Relaxed structures from a DFT study of 4H-SiC (P63mc) with N on 1.56% of the C sites (7.6×10²⁰ cm⁻³); periodic array of neutral dopants, site beside 4 Si (quasi-cubic), at the undoped r2SCAN lattice

They can include metastable forms, forms that only their symmetry keeps from distorting, and reference structures, such as a clean host or a free molecule. Many lattices were held, and may come from another functional.

A doped cell (63 C, 1 N and 64 Si atoms), relaxed in r2SCAN on the undoped crystal's lattice:
128
Lattice="0 0 10.0772 12.3113 0 0 -6.1556 10.6619 0" pbc="T T T"
Si 4.617 2.665 0
Si -3.077 5.332 0
Si -0.001 5.332 0
Si -1.539 7.995 0
Si 4.617 8.001 0
Si 3.081 10.66 0
Si 6.152 10.66 0
C 3.076 0 1.889
C 6.157 0 1.889
C -1.539 2.666 1.887
C 1.538 2.664 1.889
C 4.617 2.665 1.889
C 7.695 2.664 1.889
C -3.077 5.331 1.889
C 0 5.331 1.889
C 3.078 5.332 1.889
C 6.155 5.332 1.889
C -4.616 7.996 1.887
C -1.539 7.996 1.889
C 1.538 7.996 1.887
C 4.617 8.003 1.907
C 3.083 10.659 1.907
C 6.15 10.659 1.907
Si -0.001 1.784 2.516
Si 3.078 1.777 2.519
Si 6.155 1.777 2.519
Si 9.235 1.784 2.516
Si -1.539 4.445 2.519
Si 1.537 4.443 2.518
Si 4.617 4.442 2.519
Si 7.696 4.443 2.518
Si -3.076 7.107 2.519
Si -0.002 7.107 2.519
Si 3.071 7.106 2.516
Si 6.162 7.106 2.516
Si -4.611 9.769 2.516
Si -1.539 9.772 2.518
Si 1.534 9.769 2.516
Si 4.617 9.773 2.496
C -0.013 1.766 4.412
C 3.076 1.776 4.413
C 6.157 1.776 4.413
C 9.246 1.766 4.412
C -1.539 4.442 4.414
C 1.538 4.443 4.414
C 4.617 4.444 4.413
C 7.695 4.443 4.414
C -3.079 7.108 4.414
C 0.001 7.108 4.414
C 3.081 7.125 4.412
C 6.152 7.125 4.412
C -4.633 9.768 4.412
C -1.539 9.772 4.414
C 1.555 9.768 4.412
N 4.617 9.773 4.412
Si 0.023 0.013 5.046
Si 3.077 0.003 5.042
Si 6.157 0.003 5.042
Si 9.21 0.013 5.046
Si -1.539 2.673 5.045
Si 1.541 2.663 5.042
Si 4.617 2.665 5.04
Si 7.692 2.663 5.042
Si -3.076 5.332 5.042
Si -0.002 5.332 5.042
Si 3.081 5.33 5.042
Si 6.152 5.33 5.042
Si -4.611 7.993 5.045
Si -1.539 7.995 5.042
Si 1.533 7.993 5.045
Si 4.617 7.969 5.046
C -1.539 2.666 6.929
C 1.537 2.665 6.928
C 4.617 2.665 6.927
C 7.696 2.665 6.928
C -3.078 5.331 6.928
C 0 5.331 6.928
C 3.078 5.333 6.928
C 6.156 5.333 6.928
C -4.616 7.996 6.929
C -1.539 7.996 6.928
C 1.539 7.996 6.929
C 4.617 8.011 6.915
C -3.079 10.661 6.928
C 0.002 10.661 6.928
C 3.09 10.655 6.915
C 6.143 10.655 6.915
Si 1.539 0.889 7.553
Si 4.617 0.888 7.559
Si 7.694 0.889 7.553
Si 10.772 0.892 7.56
Si 0.001 3.557 7.56
Si 3.078 3.554 7.559
Si 6.156 3.554 7.559
Si 9.232 3.557 7.56
Si -1.539 6.219 7.557
Si 1.537 6.217 7.56
Si 4.617 6.219 7.553
Si 7.696 6.217 7.56
Si -3.075 8.885 7.56
Si -0.003 8.885 7.56
Si 3.074 8.883 7.56
Si 6.159 8.883 7.56
C 1.534 0.885 9.452
C 4.617 0.888 9.453
C 7.7 0.885 9.452
C 10.772 0.888 9.453
C 0 3.555 9.453
C 3.078 3.554 9.453
C 6.156 3.554 9.453
C 9.234 3.555 9.453
C -1.539 6.219 9.452
C 1.538 6.219 9.453
C 4.617 6.226 9.452
C 7.695 6.219 9.453
C -3.077 8.884 9.453
C 0 8.884 9.453
C 3.078 8.885 9.453
C 6.155 8.885 9.453
Si -1.539 2.669 10.075
Si 1.538 2.667 10.076
Si 7.696 2.667 10.076
Si 3.076 5.331 10.076
Si 6.158 5.331 10.076
Si -4.613 7.994 10.075
Si 1.536 7.994 10.075
Si -3.077 10.66 10.076
Si -0.001 10.66 10.076

A doped cell (63 C, 1 N and 64 Si atoms), relaxed in r2SCAN on the undoped crystal's lattice:
128
Lattice="0 0 10.0772 12.3113 0 0 -6.1556 10.6619 0" pbc="T T T"
Si 4.616 2.665 0.001
Si 7.696 2.665 0.001
Si 0 5.334 -0.001
Si 6.156 5.332 0.001
Si -1.536 7.995 -0.001
Si 1.536 7.995 -0.001
N 0 0 1.887
C 3.062 0.003 1.887
C 6.156 0 1.888
C 9.249 0.003 1.887
C 1.534 2.65 1.887
C 4.616 2.665 1.888
C 7.695 2.665 1.888
C 10.778 2.65 1.887
C -3.078 5.331 1.888
C 0 5.33 1.887
C 3.078 5.331 1.888
C 6.156 5.331 1.888
C -1.54 7.997 1.887
C 1.54 7.997 1.887
C 4.627 8.009 1.887
C 7.684 8.009 1.887
Si 0 1.804 2.528
Si 3.082 1.779 2.518
Si 6.156 1.779 2.52
Si 9.229 1.779 2.518
Si -1.534 4.442 2.522
Si 1.534 4.442 2.522
Si 4.618 4.442 2.52
Si 7.693 4.442 2.52
Si -3.076 7.113 2.522
Si 0 7.108 2.517
Si 3.076 7.113 2.522
Si 6.156 7.103 2.518
Si -4.594 9.76 2.528
Si -1.542 9.769 2.522
Si 1.542 9.769 2.522
Si 4.594 9.76 2.528
C 0 1.766 4.403
C 3.078 1.777 4.412
C 6.156 1.777 4.414
C 9.233 1.777 4.412
C -1.539 4.44 4.414
C 1.539 4.44 4.414
C 4.617 4.442 4.414
C 7.694 4.442 4.414
C -3.08 7.109 4.414
C 0 7.108 4.413
C 3.08 7.109 4.414
C 6.156 7.107 4.412
C -4.627 9.779 4.403
C -1.541 9.774 4.414
C 1.541 9.774 4.414
C 4.627 9.779 4.403
Si 0 0 5.047
Si 3.08 0.003 5.039
Si 6.156 0.002 5.038
Si 9.231 0.003 5.039
Si 1.543 2.666 5.039
Si 4.619 2.667 5.039
Si 7.692 2.667 5.039
Si 10.769 2.666 5.039
Si 0 5.331 5.039
Si 3.079 5.33 5.038
Si 6.156 5.328 5.039
Si 9.232 5.33 5.038
Si -1.539 7.997 5.039
Si 1.539 7.997 5.039
Si 4.618 7.993 5.039
Si 7.693 7.993 5.039
C 0 0 6.932
C 3.074 0 6.928
C 6.156 0 6.926
C 9.237 0 6.928
C -1.537 2.662 6.928
C 1.537 2.662 6.928
C 4.616 2.665 6.927
C 7.695 2.665 6.927
C -3.078 5.331 6.926
C 0 5.331 6.927
C 3.078 5.331 6.926
C 6.156 5.331 6.927
C -4.619 7.999 6.928
C -1.539 7.996 6.927
C 1.539 7.996 6.927
C 4.619 7.999 6.928
Si 1.538 0.888 7.561
Si 4.618 0.889 7.558
Si 7.694 0.889 7.558
Si 10.773 0.888 7.561
Si 0 3.556 7.557
Si 3.079 3.554 7.558
Si 6.156 3.554 7.559
Si 9.232 3.554 7.558
Si -1.539 6.219 7.558
Si 1.539 6.219 7.558
Si 4.617 6.218 7.558
Si 7.694 6.218 7.558
Si -3.076 8.884 7.557
Si 0 8.885 7.558
Si 3.076 8.884 7.557
Si 6.156 8.885 7.561
C 1.533 0.885 9.469
C 4.616 0.888 9.453
C 7.695 0.888 9.453
C 10.778 0.885 9.469
C 0 3.553 9.453
C 3.077 3.554 9.453
C 6.156 3.554 9.454
C 9.234 3.554 9.453
C -1.539 6.219 9.452
C 1.539 6.219 9.452
C 4.617 6.22 9.453
C 7.695 6.22 9.453
C -3.078 8.885 9.453
C 0 8.885 9.452
C 3.078 8.885 9.453
C 6.156 8.892 9.469
Si 0 0 10.052
Si 3.082 0 10.076
Si 9.229 0 10.076
Si -1.541 2.669 10.076
Si 1.541 2.669 10.076
Si -3.076 5.332 10.076
Si 3.076 5.332 10.076
Si -4.614 7.993 10.076
Si 4.614 7.993 10.076
Si 0 10.66 10.076
